Relaxed structures from a DFT study of interstitial H in amorphous Ga-Zn oxide (Ga:Zn = 2:1)

They can include metastable forms and reference structures, such as a clean host or a free molecule. Learned potentials proposed many of the starting structures, and made any amorphous part.

A periodic cell (Ga48HO96Zn24, charge -1), relaxed in HSE06:
169
Lattice="12.8389 0 0 0 12.8389 0 0 0 12.8389" pbc="T T T"
O 1.428 3.974 0.048
Zn 9.327 7.84 0.071
Zn 4.494 8.195 0.222
O 11.234 10.742 0.206
Ga 12.45 3.958 0.35
O 0.676 12.541 0.439
O 11.824 2.191 0.471
O 4.758 6.297 0.556
O 5.211 12.252 0.564
O 6.922 4.585 0.747
O 5.937 9.478 0.655
Ga 10.072 1.434 0.921
Zn 3.348 11.365 0.904
O 9.263 12.517 0.925
Zn 2.719 2.784 0.967
O 7.742 7.56 1.191
O 3.192 9.249 1.222
Ga 7.242 2.849 1.347
O 10.8 8.064 1.448
Ga 12.778 0.956 1.519
Ga 11.976 6.66 1.504
O 9.021 2.721 1.726
Ga 1.448 8.822 1.675
O 11.713 4.844 1.832
Ga 11.344 9.823 1.78
Ga 7.424 5.928 1.955
O 3.959 3.777 2.137
Ga 7.056 9.022 2.119
O 1.326 1.938 2.163
Ga 4.436 5.57 2.168
O 0.806 7.109 2.2
O 0.264 10.144 2.317
O 7.424 10.858 2.358
O 11.195 0.767 2.486
Zn 5.797 11.932 2.521
Ga 8.984 11.782 2.629
Zn 10.148 4.017 2.723
O 9.036 5.629 2.781
O 3.854 11.52 2.837
O 6.399 2.401 2.942
Zn 3.968 9.507 3.049
O 6.019 5.795 3.114
O 10.222 10.505 3.071
O 3.366 6.437 3.33
O 5.664 8.814 3.396
Ga 1.62 6.009 3.483
Ga 4.756 2.983 3.61
O 2.224 9.192 3.741
O 8.711 0.383 3.786
Ga 1.701 2.401 3.857
O 8.187 8.345 3.893
O 1.334 4.265 4.001
Ga 1.085 10.645 3.995
O 3.431 1.73 4.088
O 5.688 0.085 4.168
Ga 10.449 1.181 4.164
Ga 9.213 6.821 4.171
Ga 7.109 1.234 4.306
O 10.185 2.969 4.339
Ga 3.63 12.684 4.337
O 1.683 12.342 4.38
O 10.879 7.544 4.467
Zn 10.699 9.611 4.746
Zn 5.037 6.015 4.827
Ga 6.707 8.717 4.906
O 0.957 6.688 5.05
O 12.528 10.26 5.039
O 4.862 4.066 5.071
O 0.568 2.216 5.278
Zn 2.307 8.079 5.37
O 11.207 0.194 5.464
Zn 8.859 3.64 5.574
O 8.745 5.688 5.577
Ga 12.085 6.793 5.622
Zn 0.271 0.289 5.728
O 7.298 2.414 5.671
Ga 0.519 4.014 5.728
O 6.601 10.256 5.877
O 6.321 7.24 5.982
O 11.792 4.994 6.072
O 3.707 6.874 6.075
O 3.928 12.118 6.143
Zn 5.736 3.304 6.585
O 1.696 9.381 6.552
O 10.743 9.847 6.719
Zn 8.386 10.413 6.696
Zn 10.186 11.969 6.727
Ga 12.714 9.638 6.794
Ga 7.908 6.654 6.905
Ga 5.325 11.108 6.907
O 1.759 4.319 7.043
O 8.668 8.309 7.078
Ga 3.09 5.605 7.223
O 12.116 7.767 7.162
Zn 4.965 7.938 7.253
O 1.19 0.131 7.402
O 9.555 3.469 7.417
Ga 2.995 0.034 7.569
Ga 10.835 4.752 7.726
O 4.498 9.693 7.694
Ga 10.396 8.225 7.801
O 4.327 4.399 7.868
O 3.774 1.605 8.003
Zn 2.543 9.757 8.126
O 5.91 12.309 8.199
O 7.468 5.655 8.345
O 6.528 3.001 8.402
Zn 2.821 3.17 8.427
O 0.098 10.506 8.401
O 11.13 12.383 8.426
O 10.083 6.32 8.452
O 2.229 6.531 8.572
Ga 8.347 2.95 8.698
O 12.304 4.257 8.691
Zn 5.524 1.37 8.77
H 8.396 11.167 8.788
O 4.889 6.949 8.922
Zn 5.789 4.866 9.03
O 2.759 11.64 9.046
Ga 0.791 5.489 9.103
Ga 0.816 12.199 9.105
O 7.765 10.581 9.249
O 10.397 9.221 9.437
O 8.464 1.238 9.452
Ga 11.411 10.812 9.512
Ga 10.169 0.521 9.631
Zn 0.127 2.579 9.684
Ga 8.692 6.005 9.801
O 11.134 2.033 9.916
O 1.746 3.982 9.915
Ga 6.397 11.822 9.919
Ga 3.329 7.391 9.984
O 7.793 7.798 9.971
O 2.551 9.075 9.959
O 1.131 0.978 10.057
O 8.936 4.095 10.094
O 12.674 6.736 10.064
Ga 6.084 7.351 10.312
Ga 8.752 9.323 10.267
O 5.711 0.698 10.607
Ga 3.381 10.612 10.562
O 10.075 11.795 10.65
O 12.802 11.36 10.672
O 6.424 5.574 10.817
O 5.211 10.738 10.841
Ga 10.177 3.097 11.054
Ga 11.412 6.078 11.199
O 4.712 8.072 11.191
O 2.438 6.457 11.331
Zn 7.695 1.084 11.413
O 9.682 6.594 11.37
Ga 2.503 4.63 11.523
O 11.452 4.261 11.628
Zn 0.874 7.649 11.57
O 7.515 11.872 11.635
Zn 1.837 0.44 11.753
O 4.181 3.967 11.761
O 9.395 1.789 12.043
O 2.583 11.399 11.988
O 8.88 9.579 12.072
Ga 5.014 1.003 12.338
Ga 5.556 4.995 12.324
Ga 9.534 11.331 12.33
Ga 0.199 10.931 12.43
Ga 6.167 10.935 12.488
O 12.497 6.433 12.63
O 3.29 1.358 12.666
O 6.523 1.93 12.805
O 0.737 9.158 12.755

A periodic cell (Ga48HO96Zn24, charge -1), relaxed in r2SCAN:
169
Lattice="12.8389 0 0 0 12.8389 0 0 0 12.8389" pbc="T T T"
O 1.444 4.053 0.121
Zn 9.195 7.817 0.084
O 11.217 10.733 0.183
O 11.832 2.149 0.302
Ga 12.456 3.935 0.283
Zn 4.42 8.077 0.327
O 0.728 12.481 0.408
O 5.196 12.268 0.505
O 5.804 9.54 0.597
Ga 10.087 1.384 0.843
O 6.999 4.67 0.766
O 4.809 6.244 0.817
Zn 3.416 11.214 0.884
O 9.206 12.507 0.902
Zn 2.788 2.847 0.974
Ga 7.3 2.917 1.296
O 7.654 7.621 1.32
O 3.158 9.195 1.294
Ga 12.796 0.952 1.394
Ga 11.862 6.653 1.407
O 10.672 8.043 1.422
O 9.09 2.721 1.62
O 11.655 4.832 1.722
Ga 1.392 8.78 1.693
Ga 11.252 9.777 1.747
O 1.224 2.059 2.046
Ga 6.913 9.146 2.028
Ga 7.31 5.97 2.079
O 0.652 7.112 2.17
O 11.228 0.749 2.372
O 3.961 3.611 2.388
O 0.146 10.028 2.375
O 7.347 10.929 2.402
Ga 4.396 5.447 2.456
Zn 5.753 12.079 2.466
Zn 10.114 4.059 2.627
Ga 8.961 11.79 2.603
O 8.952 5.62 2.848
O 3.89 11.426 2.866
O 6.611 2.743 2.99
O 10.192 10.53 3.026
Zn 3.922 9.385 3.142
O 3.186 6.53 3.224
O 5.984 5.809 3.345
Ga 1.478 6.043 3.449
O 5.721 8.898 3.467
Ga 4.81 2.344 3.57
O 8.824 0.414 3.742
Ga 1.641 2.477 3.743
O 2.136 9.111 3.784
O 5.729 0.548 3.865
O 3.17 1.414 3.854
Ga 10.536 1.261 4.031
O 1.246 4.301 3.976
O 8.422 8.436 4.109
Ga 0.806 10.383 4.105
Ga 7.335 1.442 4.196
O 10.355 3.05 4.245
Ga 9.258 6.785 4.223
Ga 3.233 12.452 4.272
O 10.951 7.483 4.371
O 1.416 12.091 4.404
Zn 10.299 9.468 4.701
Ga 6.859 8.909 4.923
O 0.924 6.674 5.108
O 12.247 10.054 5.22
O 0.678 2.245 5.29
Zn 5.726 5.743 5.302
Zn 2.482 7.885 5.328
O 11.321 0.382 5.382
O 4.74 2.941 5.353
Zn 9.129 3.695 5.593
Ga 12.028 6.766 5.637
Zn 0.352 0.375 5.715
O 7.688 2.381 5.682
O 9.003 5.711 5.723
Ga 0.586 4.049 5.77
H 4.182 2.365 5.898
O 6.807 10.434 5.938
O 3.904 12.119 6.021
O 3.889 6.734 6.067
O 6.547 7.492 6.098
O 11.831 4.989 6.199
Zn 6.32 3.678 6.348
O 9.742 10.393 6.269
O 1.769 9.217 6.518
Zn 10.621 11.963 6.531
Ga 0.003 9.454 6.844
Ga 5.368 11.175 6.805
O 1.867 4.288 7.04
Ga 7.945 6.553 6.991
O 11.907 7.848 7.156
Zn 5.019 7.935 7.231
Ga 3.19 5.575 7.302
Zn 8.247 9.986 7.309
O 1.182 0.028 7.388
O 9.642 3.403 7.492
O 8.886 8.066 7.451
O 4.55 9.723 7.529
Ga 3.005 12.829 7.531
O 3.724 1.582 7.939
Ga 10.936 4.609 7.87
Zn 2.673 9.704 8.049
O 5.878 12.368 8.113
O 6.566 3.002 8.296
O 4.177 4.439 8.321
Ga 10.474 7.789 8.317
O 12.827 10.442 8.342
O 11.016 12.284 8.378
Zn 2.796 3.109 8.536
O 7.568 5.612 8.493
O 2.214 6.57 8.553
Zn 5.516 1.429 8.669
Ga 8.349 2.883 8.699
O 12.469 4.127 8.695
O 10.275 6.037 8.949
O 4.925 7.048 8.939
Zn 5.859 4.828 8.982
O 2.774 11.58 8.985
O 7.782 10.521 9.112
Ga 0.861 12.115 9.107
Ga 0.869 5.444 9.169
O 8.405 1.133 9.383
Ga 11.371 10.776 9.535
Ga 10.104 0.456 9.602
O 10.416 9.15 9.59
Zn 0.154 2.496 9.724
O 11.127 1.957 9.832
Ga 6.538 11.797 9.76
O 2.604 9.078 9.892
O 1.757 3.942 10.03
O 12.666 6.752 9.993
Ga 3.322 7.37 9.98
O 1.167 0.903 10.056
Ga 8.491 5.831 10.141
O 8.834 3.919 10.222
O 7.801 7.782 10.153
Ga 8.654 9.402 10.274
Ga 6.066 7.396 10.365
O 5.724 0.721 10.543
Ga 3.454 10.59 10.515
O 0.003 11.276 10.626
O 5.288 10.713 10.702
O 10.117 11.76 10.667
O 6.475 5.593 10.885
Ga 10.224 3 11.048
Ga 11.327 6.043 11.069
O 2.393 6.464 11.327
O 4.657 7.977 11.299
Zn 7.649 1.097 11.358
O 11.506 4.218 11.508
Ga 2.531 4.649 11.587
O 9.594 6.433 11.573
Zn 0.817 7.639 11.559
O 7.536 11.87 11.556
Zn 1.912 0.394 11.753
O 9.416 1.644 11.957
O 4.19 3.998 11.962
O 2.69 11.378 11.955
O 8.798 9.588 12.112
Ga 5.011 1.035 12.271
Ga 9.49 11.325 12.324
Ga 5.574 5.063 12.43
Ga 0.166 10.902 12.412
Ga 6.139 10.962 12.375
O 12.39 6.474 12.528
O 3.292 1.408 12.643
O 6.527 1.948 12.807
O 0.749 9.157 12.751

A periodic cell (Ga48HO96Zn24, charge -1), relaxed in HSE06:
169
Lattice="12.8389 0 0 0 12.8389 0 0 0 12.8389" pbc="T T T"
O 1.438 4.044 0.116
Zn 9.199 7.822 0.09
O 11.223 10.72 0.187
O 11.832 2.155 0.313
Ga 12.453 3.938 0.29
Zn 4.426 8.075 0.326
O 0.71 12.482 0.394
O 5.194 12.264 0.506
O 5.809 9.542 0.593
Ga 10.088 1.388 0.844
O 6.993 4.669 0.767
O 4.815 6.241 0.819
Zn 3.42 11.208 0.882
O 9.224 12.502 0.895
Zn 2.787 2.838 0.967
Ga 7.3 2.919 1.289
O 7.659 7.627 1.332
O 3.157 9.193 1.299
Ga 12.795 0.952 1.39
Ga 11.873 6.652 1.414
O 10.689 8.041 1.418
O 9.088 2.726 1.608
O 11.656 4.837 1.724
Ga 1.394 8.779 1.691
Ga 11.262 9.773 1.751
O 1.233 2.037 2.05
Ga 6.911 9.151 2.026
Ga 7.309 5.972 2.077
O 0.661 7.112 2.172
O 11.229 0.755 2.367
O 3.968 3.6 2.382
Ga 4.4 5.435 2.449
O 0.154 10.02 2.38
O 7.355 10.931 2.386
Zn 5.754 12.072 2.472
Zn 10.105 4.065 2.623
Ga 8.967 11.79 2.593
O 8.945 5.627 2.853
O 3.89 11.432 2.875
O 6.612 2.728 2.976
O 10.19 10.526 3.014
Zn 3.922 9.397 3.141
O 3.186 6.505 3.214
O 5.983 5.806 3.334
Ga 1.484 6.038 3.447
O 5.729 8.917 3.467
Ga 4.815 2.339 3.565
O 8.825 0.414 3.728
Ga 1.644 2.477 3.74
O 2.145 9.113 3.799
O 5.736 0.553 3.859
O 3.171 1.414 3.858
Ga 10.535 1.258 4.024
O 1.245 4.297 3.968
O 8.423 8.435 4.123
Ga 0.811 10.375 4.109
Ga 7.339 1.442 4.189
O 10.347 3.044 4.235
Ga 9.255 6.787 4.228
Ga 3.23 12.455 4.277
O 10.945 7.476 4.382
O 1.421 12.08 4.414
Zn 10.298 9.48 4.704
Ga 6.862 8.916 4.923
O 0.914 6.662 5.099
O 12.254 10.039 5.214
O 0.679 2.252 5.281
O 4.748 2.927 5.344
Zn 5.729 5.749 5.297
Zn 2.455 7.883 5.345
O 11.318 0.38 5.374
Zn 9.14 3.688 5.599
Ga 12.027 6.765 5.64
Zn 0.351 0.384 5.713
O 7.696 2.375 5.672
O 8.996 5.713 5.722
Ga 0.595 4.053 5.763
H 4.191 2.351 5.88
O 6.802 10.438 5.937
O 3.906 12.135 6.027
O 3.872 6.745 6.079
O 6.547 7.505 6.096
O 11.843 4.99 6.205
Zn 6.323 3.665 6.35
O 9.736 10.417 6.264
O 1.747 9.205 6.54
Zn 10.592 11.997 6.547
Ga 12.828 9.457 6.847
Ga 5.369 11.183 6.802
O 1.884 4.284 7.02
Ga 7.938 6.553 6.985
Zn 5.019 7.933 7.23
O 11.894 7.854 7.151
Ga 3.188 5.58 7.307
Zn 8.247 9.991 7.305
O 1.184 0.037 7.389
O 9.649 3.41 7.501
O 8.875 8.067 7.451
O 4.543 9.726 7.494
Ga 3.002 12.837 7.536
Ga 10.945 4.613 7.873
O 3.729 1.573 7.969
Zn 2.683 9.711 8.043
O 5.888 12.357 8.119
O 6.578 2.994 8.305
O 4.184 4.452 8.318
Ga 10.463 7.794 8.309
O 12.799 10.474 8.321
O 10.987 12.298 8.39
Zn 2.809 3.124 8.521
O 7.566 5.63 8.497
O 2.209 6.557 8.563
Zn 5.526 1.418 8.678
Ga 8.358 2.889 8.704
O 12.477 4.135 8.695
O 10.274 6.043 8.93
O 4.916 7.061 8.94
Zn 5.871 4.815 8.98
O 2.767 11.58 8.98
O 7.779 10.514 9.118
Ga 0.857 12.112 9.101
Ga 0.869 5.444 9.191
O 8.414 1.149 9.395
Ga 11.358 10.787 9.531
Ga 10.105 0.47 9.624
O 10.406 9.162 9.573
Zn 0.149 2.493 9.726
O 11.122 1.97 9.845
Ga 6.534 11.782 9.766
O 2.619 9.078 9.885
O 1.758 3.94 10.032
O 12.657 6.742 10.007
Ga 3.321 7.37 9.981
O 1.148 0.889 10.057
Ga 8.501 5.842 10.131
O 8.839 3.933 10.219
O 7.792 7.78 10.167
Ga 8.651 9.393 10.272
Ga 6.061 7.379 10.361
Ga 3.446 10.595 10.511
O 5.728 0.706 10.55
O 0.002 11.253 10.615
O 5.276 10.714 10.706
O 10.129 11.775 10.682
O 6.468 5.586 10.885
Ga 10.216 3.01 11.053
Ga 11.329 6.042 11.088
O 2.388 6.457 11.318
O 4.658 7.959 11.299
Zn 7.654 1.083 11.366
O 11.492 4.223 11.527
Ga 2.526 4.646 11.588
O 9.599 6.446 11.56
Zn 0.816 7.631 11.568
O 7.53 11.855 11.555
Zn 1.912 0.389 11.749
O 9.419 1.653 11.96
O 4.183 4.009 11.971
O 2.691 11.376 11.954
O 8.815 9.587 12.102
Ga 5.016 1.027 12.27
Ga 9.506 11.314 12.327
Ga 5.571 5.065 12.429
Ga 0.161 10.899 12.403
Ga 6.13 10.964 12.373
O 12.395 6.468 12.539
O 3.3 1.409 12.625
O 6.527 1.939 12.811
O 0.755 9.16 12.754
